Relaxed point defects in InPHgSe (Pmn21)

Each is one defect in a periodic cell, named by the atoms that it adds and removes. Nearby atoms may have rearranged, and its site needn't be the most stable one. Unless it was free, the lattice is the bulk crystal's, which may come from another functional.

Hg in place of one Se atom (Hg13In12P12Se11, charge -1, atomic moments summing to 0.6 μB), relaxed in r2SCAN:
48
Lattice="0 8.578 -6.0466 0 8.578 6.0466 12.6583 0 0" pbc="T T T"
P 6.334 9.54 -4.74
P 10.574 9.547 -4.66
P 2.098 9.553 -4.659
In 2.089 7.464 -3.165
In 10.562 7.459 -3.162
Hg 6.321 11.481 -3.209
In 6.326 7.537 -3.142
Hg 1.811 10.895 -2.483
Hg 10.842 10.902 -2.483
Hg 0.009 13.15 -2.361
P 12.654 7.428 -1.704
P 4.209 7.62 -1.728
P 8.442 7.606 -1.723
Se 8.48 3.242 -1.53
Se 0.009 3.316 -1.523
Se 4.204 3.251 -1.526
Se 4.242 11.809 -1.494
Se 8.41 11.815 -1.496
In 0.002 9.716 -0.507
Hg 4.204 14.26 -0.214
Hg 8.423 14.255 -0.201
In 4.189 1.048 -0.075
In 8.481 1.05 -0.07
In 0.008 1.153 -0.057
Hg 4.161 5.725 -0.149
Hg 8.52 5.707 -0.147
In 4.224 9.601 -0.081
In 8.436 9.599 -0.088
Hg 12.65 5.677 0.015
Hg 12.639 14.642 0.098
P 2.02 9.523 1.209
P 10.642 9.506 1.205
P 6.332 9.515 1.343
Se 6.335 5.325 1.494
Se 2.115 13.823 1.474
Se 10.522 13.814 1.48
Se 6.317 13.895 1.495
Se 10.492 5.234 1.594
Se 2.172 5.254 1.57
In 2.097 7.552 2.846
In 6.328 7.521 2.941
In 10.55 7.544 2.857
Hg 2.094 11.325 2.883
Hg 10.605 11.307 2.879
Hg 6.342 11.45 2.88
P 4.189 7.645 4.331
P 8.461 7.64 4.344
P 12.653 7.77 4.34

Hg in place of one Se atom (Hg13In12P12Se11, charge -3, atomic moments summing to 0.6 μB), loosely relaxed in r2SCAN:
48
Lattice="0 8.578 -6.0466 0 8.578 6.0466 12.6583 0 0" pbc="T T T"
P 10.597 9.544 -4.773
P 2.098 9.587 -4.75
P 6.332 9.592 -4.761
In 2.077 7.601 -3.158
In 6.321 7.592 -3.178
Hg 6.337 11.522 -3.168
In 10.594 7.608 -3.114
Hg 10.988 11.287 -2.954
Hg 1.563 11.067 -2.667
Hg 12.567 13.444 -2.116
P 8.419 7.753 -1.754
P 4.226 7.707 -1.74
P 0.012 7.659 -1.641
Se 4.179 11.851 -1.588
Se 8.501 11.897 -1.585
Se 0.01 3.215 -1.537
Se 4.259 3.28 -1.472
Se 8.425 3.283 -1.468
In 0.101 10.01 -0.416
In 0.041 0.905 -0.205
Hg 0.008 5.658 -0.182
Hg 4.106 5.81 -0.169
Hg 8.475 5.847 -0.204
Hg 4.17 14.251 -0.241
Hg 8.494 14.293 -0.229
In 4.195 1.02 -0.116
In 8.467 1.028 -0.108
In 4.253 9.69 -0.117
In 8.453 9.723 -0.12
Hg 12.613 12.642 0.601
P 2.131 9.542 1.249
P 10.615 9.592 1.191
P 6.356 9.619 1.316
Se 10.462 5.329 1.439
Se 6.319 5.379 1.447
Se 2.139 5.246 1.51
Se 6.329 13.956 1.464
Se 2.265 13.921 1.632
Se 10.367 13.944 1.665
In 2.073 7.553 2.804
In 10.592 7.611 2.779
In 6.33 7.58 2.879
Hg 2.199 11.394 2.882
Hg 10.477 11.388 2.889
Hg 6.335 11.541 2.871
P 12.653 7.484 4.268
P 4.2 7.637 4.278
P 8.47 7.659 4.27

Hg in place of one P atom (Hg13In12P11Se12, charge +1), relaxed in r2SCAN:
48
Lattice="0 8.578 -6.0466 0 8.578 6.0466 12.6583 0 0" pbc="T T T"
P 2.125 9.484 -4.727
P 6.313 9.556 -4.726
P 10.451 9.625 -4.624
In 10.566 7.49 -3.163
In 2.088 7.44 -3.144
In 6.329 7.541 -3.14
Hg 2.035 11.331 -3.061
Hg 6.154 11.413 -3.123
Hg 10.458 11.48 -2.967
P 4.201 7.598 -1.721
P 8.45 7.592 -1.725
P 12.652 7.635 -1.711
Se 8.468 3.302 -1.571
Se 4.238 3.232 -1.543
Se 12.645 3.419 -1.521
Se 8.29 11.92 -1.495
Se 4.126 11.774 -1.395
Se 12.634 11.839 -1.428
Hg 0.846 14.538 -0.931
Hg 4.295 5.664 -0.209
Hg 8.396 5.67 -0.173
In 8.352 9.649 -0.22
In 4.229 1.031 -0.142
In 8.418 1.133 -0.125
Hg 0.026 5.81 -0.077
In 12.656 9.578 -0.085
In 4.153 9.514 -0.029
Hg 4.33 14.227 -0.006
Hg 8.648 14.27 -0.024
In 12.598 1.557 0.274
P 10.458 9.691 1.237
P 6.317 9.487 1.323
Se 10.913 14.025 1.3
Se 2.169 5.131 1.414
Se 6.328 5.271 1.53
P 2.029 9.351 1.479
Se 2.113 13.82 1.502
Se 10.548 5.346 1.557
Se 6.456 13.873 1.557
In 10.032 7.626 2.619
Hg 10.55 11.706 2.714
In 6.306 7.495 2.922
Hg 2.133 11.397 2.871
Hg 6.339 11.415 2.851
In 2.247 7.193 2.979
Hg 12.354 8.611 3.931
P 4.29 7.529 4.426
P 8.352 7.612 4.447

Hg in place of one P atom (Hg13In12P11Se12, charge +3), loosely relaxed in r2SCAN:
48
Lattice="0 8.578 -6.0466 0 8.578 6.0466 12.6583 0 0" pbc="T T T"
P 2.16 9.535 -4.722
P 6.328 9.529 -4.748
P 10.492 9.54 -4.718
Hg 6.334 11.418 -3.197
In 2.114 7.54 -3.112
In 6.327 7.549 -3.142
In 10.539 7.539 -3.114
Hg 2.217 11.439 -3.132
Hg 10.397 11.427 -3.117
P 4.221 7.639 -1.707
P 8.431 7.637 -1.707
P 12.654 7.608 -1.731
Se 0.006 3.318 -1.579
Se 12.644 11.827 -1.592
Se 4.266 3.313 -1.497
Se 8.414 3.32 -1.497
Se 4.257 11.859 -1.512
Se 8.379 11.868 -1.49
Hg 4.318 5.736 -0.163
Hg 8.373 5.737 -0.158
In 12.656 9.606 -0.174
Hg 4.347 14.259 -0.217
Hg 8.303 14.295 -0.22
In 4.247 1.097 -0.138
In 8.407 1.105 -0.136
Hg 12.657 5.755 -0.134
In 4.24 9.636 -0.132
In 8.401 9.632 -0.129
In 12.655 1.515 0.226
Hg 0.001 13.549 0.43
P 2.087 9.62 1.288
P 6.321 9.563 1.319
P 10.562 9.618 1.281
Se 2.111 5.271 1.475
Se 6.338 5.302 1.539
Se 10.556 5.267 1.491
Se 2.28 13.891 1.544
Se 6.331 13.89 1.527
Se 10.373 13.896 1.535
In 2.477 7.528 2.605
In 10.184 7.531 2.603
In 6.32 7.556 2.872
Hg 2.226 11.425 2.949
Hg 10.457 11.43 2.938
Hg 6.348 11.451 2.87
P 8.407 7.659 4.348
P 4.242 7.639 4.364
Hg 12.65 7.369 4.506

Hg in place of one P atom (Hg13In12P11Se12, charge -1), relaxed in r2SCAN:
48
Lattice="0 8.578 -6.0466 0 8.578 6.0466 12.6583 0 0" pbc="T T T"
P 6.282 9.597 -4.745
P 2.061 9.655 -4.703
P 10.455 9.64 -4.616
In 2.095 7.569 -3.205
In 6.347 7.605 -3.14
In 10.581 7.56 -3.138
Hg 2.304 11.466 -3.052
Hg 6.473 11.463 -3.147
Hg 10.637 11.465 -2.982
P 4.223 7.661 -1.758
P 8.468 7.638 -1.708
P 0.026 7.665 -1.708
Se 4.239 3.263 -1.606
Se 8.476 3.25 -1.538
Se 0.067 3.429 -1.544
Se 4.383 11.962 -1.473
Se 0.107 11.83 -1.419
Se 8.477 11.843 -1.358
Hg 11.574 14.322 -0.835
Hg 4.287 5.681 -0.295
Hg 8.428 5.689 -0.202
In 4.303 9.682 -0.199
In 4.142 1.084 -0.146
In 8.411 1.074 -0.085
Hg 0.046 5.765 -0.142
In 0.097 9.585 -0.057
Hg 4.008 14.381 -0.05
In 12.525 1.309 0.002
In 8.553 9.563 -0.025
Hg 8.23 14.31 -0.004
P 6.382 9.509 1.294
P 2.263 9.584 1.268
Se 1.805 14.021 1.35
Se 2.243 5.207 1.361
Se 10.544 5.217 1.429
Se 6.357 5.32 1.489
P 10.671 9.379 1.46
Se 6.167 13.91 1.608
Se 10.432 13.868 1.6
In 2.355 7.431 2.713
Hg 2.129 11.633 2.669
In 6.346 7.532 2.909
Hg 6.377 11.397 2.867
Hg 10.655 11.37 2.914
In 10.453 7.279 3.043
P 4.295 7.624 4.349
Hg 0.327 8 4.257
P 8.362 7.608 4.423

Hg in place of one P atom (Hg13In12P11Se12, charge -3), loosely relaxed in r2SCAN:
48
Lattice="0 8.578 -6.0466 0 8.578 6.0466 12.6583 0 0" pbc="T T T"
P 6.346 9.573 -4.777
P 10.575 9.612 -4.697
P 2.161 9.68 -4.63
In 6.321 7.596 -3.174
Hg 6.418 11.504 -3.247
In 2.13 7.608 -3.146
In 10.517 7.619 -3.12
Hg 10.66 11.471 -3.086
Hg 2.147 11.584 -3.06
P 0.001 7.657 -1.73
P 4.248 7.691 -1.721
P 8.388 7.726 -1.712
Se 0.055 3.216 -1.503
Se 8.448 3.211 -1.527
Se 4.267 3.262 -1.539
Se 8.435 11.944 -1.508
Se 4.361 11.98 -1.515
Se 0.034 12 -1.435
Hg 12.631 5.647 -0.276
Hg 8.378 5.737 -0.273
Hg 4.237 5.719 -0.244
In 4.267 9.731 -0.188
In 12.652 9.693 -0.194
In 0.083 0.913 -0.088
In 8.491 1.01 -0.114
In 4.196 1.053 -0.12
In 8.43 9.725 -0.13
Hg 4.015 14.425 -0.144
Hg 8.356 14.381 -0.099
Hg 12.14 14.392 0.273
P 10.535 9.473 1.24
P 2.161 9.617 1.187
Se 10.454 5.165 1.286
Se 2.17 5.289 1.349
P 6.333 9.568 1.29
Se 6.335 5.385 1.472
Se 6.196 13.949 1.51
Se 2.091 13.918 1.606
Se 10.106 13.807 1.918
In 2.208 7.571 2.719
In 10.648 7.344 2.8
Hg 2.146 11.461 2.839
Hg 6.371 11.48 2.84
In 6.398 7.591 2.949
Hg 10.657 11.219 2.955
Hg 0.155 7.393 4.315
P 8.514 7.628 4.299
P 4.263 7.678 4.275

Hg in place of one P atom (Hg13In12P11Se12, charge +2, atomic moments summing to 0.5 μB), relaxed in r2SCAN:
48
Lattice="0 8.578 -6.0466 0 8.578 6.0466 12.6583 0 0" pbc="T T T"
P 2.101 9.503 -4.772
P 6.298 9.557 -4.734
P 10.442 9.603 -4.666
In 6.334 7.559 -3.151
Hg 2.208 11.434 -3.213
Hg 6.306 11.436 -3.159
In 2.107 7.542 -3.127
In 10.545 7.573 -3.115
Hg 10.431 11.539 -3.125
P 4.226 7.649 -1.73
P 8.436 7.633 -1.706
P 12.657 7.599 -1.724
Se 0.01 3.297 -1.584
Se 0.017 11.815 -1.585
Se 4.256 3.274 -1.508
Se 8.431 3.33 -1.495
Se 4.206 11.846 -1.505
Se 8.376 11.883 -1.485
Hg 4.319 5.732 -0.21
Hg 4.364 14.277 -0.215
Hg 8.296 14.308 -0.213
In 4.225 1.047 -0.149
In 8.381 1.115 -0.118
Hg 0.02 5.716 -0.141
Hg 8.417 5.753 -0.124
In 0.027 9.593 -0.145
In 4.223 9.618 -0.119
In 8.421 9.635 -0.138
In 12.561 1.383 0.126
Hg 0.04 13.575 0.4
P 2.107 9.49 1.316
P 6.333 9.569 1.295
P 10.564 9.622 1.28
Se 2.179 5.22 1.393
Se 6.343 5.299 1.515
Se 10.578 5.373 1.547
Se 10.404 13.94 1.507
Se 2.303 13.871 1.559
Se 6.337 13.881 1.551
In 2.306 7.396 2.791
In 6.322 7.556 2.835
In 10.273 7.629 2.792
Hg 2.224 11.346 2.911
Hg 6.35 11.427 2.891
Hg 10.469 11.459 2.909
P 4.284 7.62 4.329
Hg 0.012 7.523 4.436
P 8.349 7.681 4.367

Hg in place of one P atom (Hg13In12P11Se12, charge -2, atomic moments summing to 0.6 μB), loosely relaxed in r2SCAN:
48
Lattice="0 8.578 -6.0466 0 8.578 6.0466 12.6583 0 0" pbc="T T T"
P 6.372 9.557 -4.784
P 10.604 9.574 -4.708
P 2.239 9.702 -4.574
Hg 6.436 11.489 -3.255
In 6.32 7.587 -3.168
In 2.137 7.593 -3.14
In 10.517 7.589 -3.116
Hg 10.635 11.425 -3.088
Hg 2.145 11.616 -3.022
P 0.005 7.651 -1.729
P 4.248 7.658 -1.709
P 8.394 7.712 -1.707
Se 0.08 3.209 -1.481
Se 8.451 3.194 -1.527
Se 4.259 3.29 -1.541
Se 8.448 11.905 -1.496
Se 4.385 11.976 -1.524
Se 0.003 11.985 -1.438
Hg 0.001 5.661 -0.264
Hg 8.369 5.711 -0.29
Hg 4.24 5.716 -0.189
In 4.286 9.721 -0.206
In 12.652 9.685 -0.187
In 8.514 0.986 -0.124
In 4.225 1.076 -0.127
In 8.434 9.691 -0.098
Hg 4.029 14.407 -0.147
Hg 8.347 14.352 -0.122
In 0.181 0.953 0.006
Hg 12.005 14.444 0.19
P 2.17 9.705 1.16
Se 10.464 5.105 1.259
P 10.554 9.443 1.268
P 6.329 9.566 1.304
Se 2.151 5.343 1.415
Se 6.352 5.371 1.488
Se 6.191 13.948 1.497
Se 1.985 13.969 1.511
Se 10.098 13.777 1.91
In 10.619 7.254 2.739
In 2.187 7.685 2.683
Hg 2.145 11.547 2.819
Hg 6.37 11.491 2.841
In 6.368 7.583 2.949
Hg 10.679 11.191 2.988
Hg 0.107 7.515 4.297
P 8.517 7.599 4.279
P 4.22 7.688 4.282

Hg in place of one In atom (Hg13In11P12Se12, charge -1), relaxed in r2SCAN:
48
Lattice="0 8.578 -6.0466 0 8.578 6.0466 12.6583 0 0" pbc="T T T"
P 6.328 9.549 -4.728
P 2.116 9.555 -4.722
P 10.538 9.551 -4.722
In 2.119 7.574 -3.142
In 6.326 7.553 -3.125
In 10.532 7.571 -3.142
Hg 2.15 11.429 -3.146
Hg 6.341 11.443 -3.148
Hg 10.548 11.423 -3.143
P 4.221 7.606 -1.684
P 8.429 7.605 -1.684
P 12.654 7.63 -1.712
Se 0.007 3.274 -1.487
Se 4.215 3.257 -1.515
Se 8.451 3.255 -1.518
Se 0.01 11.832 -1.502
Se 4.242 11.858 -1.475
Se 8.433 11.855 -1.48
Hg 12.643 5.668 -0.217
Hg 12.638 14.285 -0.179
Hg 12.656 0.904 -0.051
In 4.203 1.041 -0.093
In 8.451 1.04 -0.094
Hg 4.193 5.678 -0.138
Hg 8.438 5.676 -0.14
In 4.217 9.616 -0.104
In 8.439 9.616 -0.105
In 12.657 9.61 -0.109
Hg 4.194 14.313 -0.124
Hg 8.441 14.307 -0.127
P 6.329 9.546 1.326
P 2.111 9.556 1.326
P 10.545 9.553 1.325
Se 2.092 5.302 1.505
Se 6.321 5.31 1.525
Se 10.549 5.298 1.502
Se 2.094 13.91 1.518
Se 6.322 13.903 1.526
Se 10.547 13.904 1.523
In 2.093 7.529 2.897
In 6.328 7.539 2.918
In 10.561 7.524 2.895
Hg 6.335 11.447 2.901
Hg 2.038 11.465 2.9
Hg 10.641 11.453 2.907
P 4.211 7.627 4.337
P 8.442 7.624 4.338
P 12.654 7.603 4.311

In in place of one Se atom (Hg12In13P12Se11, charge +1), relaxed in r2SCAN:
48
Lattice="0 8.578 -6.0466 0 8.578 6.0466 12.6583 0 0" pbc="T T T"
P 10.595 9.51 -4.75
P 6.369 9.547 -4.734
P 2.139 9.626 -4.621
Hg 9.967 11.391 -3.351
In 2.125 7.49 -3.203
Hg 6.083 11.413 -3.165
In 6.311 7.543 -3.144
In 10.552 7.514 -3.106
In 12.593 13.223 -2.596
Hg 1.488 10.792 -2.391
P 0.024 7.495 -1.722
P 4.203 7.605 -1.701
P 8.433 7.631 -1.714
Se 0.012 3.299 -1.529
Se 4.233 3.254 -1.517
Se 8.488 3.269 -1.532
Se 4.075 11.813 -1.519
Se 8.309 11.901 -1.472
In 0.174 9.6 -0.264
Hg 4.336 5.665 -0.188
Hg 8.334 5.687 -0.206
Hg 4.35 14.22 -0.213
Hg 8.505 14.388 -0.164
In 8.464 1.042 -0.141
In 0.11 1.143 -0.075
In 4.221 1.063 -0.055
Hg 0.247 5.668 -0.13
In 4.284 9.624 -0.106
In 8.489 9.63 -0.125
Hg 0.077 14.597 0.097
P 10.69 9.627 1.172
P 2.175 9.512 1.319
P 6.39 9.562 1.312
Se 10.551 5.369 1.493
Se 2.185 13.83 1.465
Se 6.407 13.897 1.499
Se 10.572 13.894 1.483
Se 6.342 5.305 1.564
Se 2.154 5.22 1.656
In 10.569 7.665 2.84
In 2.186 7.546 2.906
In 6.315 7.577 2.906
Hg 2.095 11.389 2.899
Hg 10.585 11.419 2.86
Hg 6.337 11.466 2.876
P 0.029 7.719 4.326
P 8.467 7.666 4.277
P 4.243 7.635 4.386

In in place of one Se atom (Hg12In13P12Se11, charge +3), relaxed in r2SCAN:
48
Lattice="0 8.578 -6.0466 0 8.578 6.0466 12.6583 0 0" pbc="T T T"
P 2.117 9.456 -4.768
P 10.548 9.456 -4.755
P 6.335 9.517 -4.699
Hg 2.702 11.242 -3.268
Hg 9.965 11.245 -3.258
In 2.139 7.477 -3.122
In 6.321 7.505 -3.119
In 10.504 7.475 -3.111
Hg 6.335 11.368 -3.095
In 12.649 12.911 -2.613
P 4.212 7.582 -1.677
P 8.426 7.576 -1.674
P 12.653 7.578 -1.745
Se 0.01 3.299 -1.514
Se 4.232 3.259 -1.494
Se 8.457 3.258 -1.489
Se 4.267 11.883 -1.384
Se 8.394 11.885 -1.38
Hg 0.007 5.682 -0.154
Hg 4.349 5.656 -0.162
Hg 8.285 5.65 -0.157
In 4.265 1.031 -0.128
In 8.409 1.027 -0.127
In 12.657 1.118 -0.116
In 4.25 9.572 -0.103
In 8.41 9.57 -0.106
Hg 4.234 14.406 -0.034
Hg 8.379 14.418 -0.034
In 0.004 9.23 0.12
Hg 12.643 14.551 0.086
P 6.331 9.523 1.341
P 2.146 9.566 1.341
P 10.516 9.571 1.335
Se 2.106 13.841 1.51
Se 10.53 13.849 1.51
Se 6.317 5.239 1.585
Se 2.081 5.297 1.595
Se 10.568 5.293 1.579
Se 6.32 13.847 1.553
In 6.337 7.512 2.896
In 10.505 7.566 2.938
Hg 2.129 11.423 2.95
Hg 6.355 11.395 2.928
Hg 10.566 11.432 2.939
In 2.172 7.568 2.951
P 8.414 7.615 4.347
P 0.006 7.656 4.329
P 4.265 7.612 4.354

In in place of one Se atom (Hg12In13P12Se11, charge +5), relaxed in r2SCAN:
48
Lattice="0 8.578 -6.0466 0 8.578 6.0466 12.6583 0 0" pbc="T T T"
P 2.151 9.392 -4.753
P 10.509 9.381 -4.746
P 6.332 9.528 -4.693
In 6.325 7.499 -3.164
Hg 2.754 11.131 -3.225
Hg 9.91 11.119 -3.216
In 2.152 7.424 -3.096
In 10.495 7.411 -3.09
Hg 6.343 11.288 -3.005
P 12.653 7.546 -1.745
P 4.231 7.6 -1.689
P 8.411 7.588 -1.685
Se 0.005 3.18 -1.544
Se 4.223 3.263 -1.477
Se 8.466 3.252 -1.474
Se 4.264 11.889 -1.371
Se 8.405 11.879 -1.36
Hg 12.646 5.549 -0.314
Hg 4.571 5.675 -0.257
Hg 8.049 5.651 -0.274
In 4.283 1.034 -0.131
In 8.385 1.02 -0.131
In 4.277 9.58 -0.104
In 8.381 9.565 -0.1
Hg 4.254 14.389 -0.001
Hg 8.329 14.395 -0.014
In 12.656 1.171 0.058
In 0.005 9.159 0.149
Hg 12.638 14.553 0.182
P 2.158 9.596 1.308
P 10.507 9.591 1.301
P 6.328 9.52 1.361
Se 2.115 13.818 1.508
Se 10.505 13.819 1.497
Se 2.114 5.249 1.647
Se 6.32 5.181 1.628
Se 6.314 13.809 1.58
Se 10.574 5.227 1.665
In 6.336 7.499 2.874
In 2.305 7.68 2.943
In 10.387 7.676 2.94
Hg 2.181 11.427 2.939
Hg 10.509 11.435 2.918
Hg 6.352 11.371 2.965
In 0.019 5.314 3.076
P 0.014 7.606 4.295
P 4.317 7.591 4.396
P 8.365 7.591 4.38

In in place of one Se atom (Hg12In13P12Se11, charge -1), loosely relaxed in r2SCAN:
48
Lattice="0 8.578 -6.0466 0 8.578 6.0466 12.6583 0 0" pbc="T T T"
P 6.33 9.498 -4.791
P 2.138 9.618 -4.679
P 10.527 9.608 -4.683
Hg 6.328 11.459 -3.323
In 2.111 7.524 -3.206
In 10.546 7.512 -3.211
In 6.333 7.538 -3.123
Hg 2.004 11.05 -2.53
Hg 10.646 10.995 -2.497
In 12.636 12.913 -2.193
P -0.001 7.536 -1.775
P 4.203 7.619 -1.718
P 8.462 7.613 -1.712
Se 8.489 3.249 -1.558
Se 4.196 3.261 -1.546
Se 0.016 3.367 -1.53
Se 4.392 11.827 -1.479
Se 8.259 11.828 -1.474
In 12.646 9.861 -0.644
Hg 8.564 5.678 -0.164
Hg 4.188 14.279 -0.215
Hg 8.451 14.274 -0.211
In 4.187 1.031 -0.133
In 8.473 1.036 -0.124
Hg 4.132 5.708 -0.145
Hg 12.657 5.791 -0.062
In 4.229 9.616 -0.085
In 8.422 9.612 -0.074
In 0.005 1.221 -0.02
Hg 12.65 14.7 0.034
P 10.657 9.546 1.163
P 1.995 9.574 1.151
Se 6.347 5.319 1.442
P 6.323 9.509 1.357
Se 10.549 13.849 1.457
Se 2.098 13.864 1.459
Se 6.323 13.922 1.482
Se 2.09 5.282 1.589
Se 10.586 5.26 1.621
In 2.077 7.616 2.815
In 10.566 7.604 2.836
Hg 6.339 11.486 2.844
In 6.325 7.498 2.918
Hg 2.086 11.337 2.862
Hg 10.633 11.321 2.862
P 4.18 7.631 4.286
P 8.462 7.633 4.301
P 12.655 7.868 4.329

In in place of one Se atom (Hg12In13P12Se11, charge -3), loosely relaxed in r2SCAN:
48
Lattice="0 8.578 -6.0466 0 8.578 6.0466 12.6583 0 0" pbc="T T T"
P 10.505 9.504 -4.852
P 2.137 9.539 -4.821
P 6.329 9.558 -4.781
In 6.339 7.59 -3.162
Hg 10.832 11.347 -3.161
Hg 1.851 11.426 -3.155
In 10.56 7.636 -3.126
In 2.098 7.663 -3.108
Hg 6.349 11.394 -3.099
P 4.247 7.724 -1.723
P 8.425 7.711 -1.712
P 12.653 7.674 -1.669
Se 4.216 3.243 -1.485
Se 0.004 3.305 -1.526
Se 8.446 3.253 -1.488
Se 4.239 11.827 -1.509
Se 8.447 11.834 -1.504
In 12.652 12.015 -1.396
In 4.22 0.96 -0.17
In 8.418 0.961 -0.194
In 12.657 1.05 -0.165
Hg 12.64 5.723 -0.179
Hg 4.196 5.785 -0.214
Hg 8.496 5.79 -0.173
In 4.221 9.667 -0.062
In 8.437 9.667 -0.061
Hg 4.185 14.193 -0.099
Hg 8.454 14.189 -0.087
Hg 0.033 14.25 -0.125
In 12.634 9.686 -0.049
Se 2.152 5.339 1.422
Se 6.328 5.252 1.42
P 2.136 9.472 1.375
P 6.326 9.524 1.367
P 10.51 9.457 1.401
Se 10.52 5.315 1.468
Se 6.321 13.891 1.594
Se 10.516 13.95 1.628
Se 2.155 13.967 1.664
In 6.316 7.434 2.859
In 2.109 7.482 2.937
Hg 2.107 11.44 2.851
Hg 6.333 11.429 2.937
Hg 10.562 11.446 2.852
In 10.534 7.47 2.965
P 4.248 7.509 4.335
P 8.382 7.494 4.337
P 0 7.649 4.345

In in place of one Se atom (Hg12In13P12Se11, charge +2, atomic moments summing to 0.5 μB), relaxed in r2SCAN:
48
Lattice="0 8.578 -6.0466 0 8.578 6.0466 12.6583 0 0" pbc="T T T"
P 2.106 9.432 -4.754
P 10.552 9.44 -4.745
P 6.331 9.502 -4.692
Hg 2.671 11.191 -3.21
Hg 9.965 11.227 -3.24
In 2.094 7.446 -3.098
In 6.32 7.497 -3.088
In 10.545 7.457 -3.087
Hg 6.307 11.379 -3.111
In 12.651 12.839 -2.427
P 4.197 7.577 -1.665
P 8.439 7.574 -1.661
P 12.652 7.586 -1.684
Se 4.213 3.247 -1.49
Se 8.472 3.243 -1.488
Se 0.009 3.321 -1.529
Se 4.271 11.86 -1.359
Se 8.369 11.866 -1.373
In 0.023 9.76 -0.308
In 4.252 1.015 -0.12
In 8.413 1.01 -0.122
In 12.655 1.158 -0.119
Hg 4.314 5.645 -0.141
Hg 8.352 5.64 -0.134
Hg 0.016 5.71 -0.105
In 8.449 9.561 -0.057
Hg 4.221 14.414 -0.054
Hg 8.416 14.41 -0.059
In 4.229 9.553 -0.043
Hg 12.642 14.567 0.106
P 2.063 9.539 1.269
P 10.62 9.544 1.253
P 6.341 9.519 1.354
Se 2.112 13.825 1.51
Se 10.529 13.835 1.521
Se 6.325 13.863 1.538
Se 2.069 5.243 1.643
Se 10.584 5.248 1.624
Se 6.324 5.251 1.584
In 6.333 7.518 2.92
In 2.108 7.572 2.902
In 10.559 7.578 2.891
Hg 2.129 11.349 2.917
Hg 10.559 11.348 2.905
Hg 6.348 11.41 2.929
P 4.22 7.62 4.325
P 8.449 7.619 4.32
P 0.001 7.685 4.358

In in place of one Se atom (Hg12In13P12Se11, charge +4, atomic moments summing to 0.6 μB), loosely relaxed in r2SCAN:
48
Lattice="0 8.578 -6.0466 0 8.578 6.0466 12.6583 0 0" pbc="T T T"
P 2.129 9.433 -4.761
P 10.537 9.422 -4.753
P 6.334 9.519 -4.691
Hg 2.698 11.234 -3.278
Hg 9.967 11.216 -3.265
In 2.151 7.465 -3.112
In 6.323 7.501 -3.135
In 10.498 7.454 -3.101
Hg 6.345 11.319 -3.04
P 12.656 7.567 -1.752
P 4.22 7.59 -1.675
P 8.421 7.581 -1.671
Se 0.008 3.237 -1.514
Se 8.465 3.248 -1.477
Se 4.227 3.256 -1.482
Se 4.255 11.886 -1.39
Se 8.416 11.882 -1.38
Hg 8.151 5.641 -0.215
Hg 12.65 5.627 -0.233
Hg 4.477 5.656 -0.21
In 4.27 1.027 -0.122
In 8.402 1.016 -0.119
In 0 1.083 -0.074
In 4.256 9.582 -0.103
In 8.404 9.572 -0.101
Hg 4.26 14.39 -0.029
Hg 8.334 14.404 -0.037
In 0.009 9.182 0.145
Hg 12.635 14.515 0.158
P 6.33 9.533 1.344
P 2.154 9.579 1.338
P 10.515 9.581 1.327
Se 2.125 13.837 1.512
Se 10.497 13.839 1.509
Se 6.317 5.213 1.622
Se 2.073 5.292 1.601
Se 10.583 5.28 1.598
Se 6.318 13.826 1.575
In 6.335 7.522 2.885
In 10.461 7.612 2.938
Hg 2.144 11.435 2.946
Hg 10.55 11.438 2.933
In 2.221 7.611 2.952
Hg 6.356 11.379 2.957
In 12.656 4.826 3.294
P 0.008 7.591 4.31
P 4.284 7.603 4.371
P 8.395 7.606 4.357

In in place of one Se atom (Hg12In13P12Se11, charge -2, atomic moments summing to 0.6 μB), loosely relaxed in r2SCAN:
48
Lattice="0 8.578 -6.0466 0 8.578 6.0466 12.6583 0 0" pbc="T T T"
P 2.151 9.475 -4.827
P 10.556 9.494 -4.801
P 6.34 9.584 -4.731
Hg 10.795 11.537 -3.39
Hg 1.764 11.421 -3.304
In 6.338 7.58 -3.162
In 2.106 7.593 -3.116
In 10.569 7.617 -3.065
Hg 6.317 11.433 -3.049
P 0.022 7.638 -1.652
P 4.244 7.685 -1.719
P 8.417 7.694 -1.697
Se 0.015 3.277 -1.505
Se 4.231 3.253 -1.472
Se 8.455 3.25 -1.475
Se 4.125 11.809 -1.54
Se 8.528 11.831 -1.538
In 12.613 11.943 -1.409
In 0.024 1.015 -0.172
Hg 0.048 5.681 -0.176
Hg 8.382 5.745 -0.196
Hg 4.236 5.763 -0.19
Hg 12.573 14.204 -0.157
In 4.255 0.98 -0.148
In 8.435 0.992 -0.127
In 4.217 9.647 -0.078
In 8.468 9.663 -0.067
Hg 4.179 14.186 -0.111
Hg 8.445 14.193 -0.109
In 0.027 9.628 -0.021
P 6.339 9.558 1.341
Se 10.506 5.403 1.42
P 2.158 9.478 1.402
P 10.538 9.484 1.399
Se 2.174 5.342 1.464
Se 6.324 5.276 1.495
Se 2.106 13.929 1.599
Se 6.317 13.887 1.571
Se 10.486 13.961 1.648
In 6.333 7.503 2.881
Hg 6.335 11.441 2.935
Hg 2.126 11.46 2.867
Hg 10.572 11.464 2.861
In 2.124 7.494 2.968
In 10.531 7.516 2.981
P 12.656 7.615 4.347
P 4.264 7.528 4.357
P 8.399 7.54 4.371
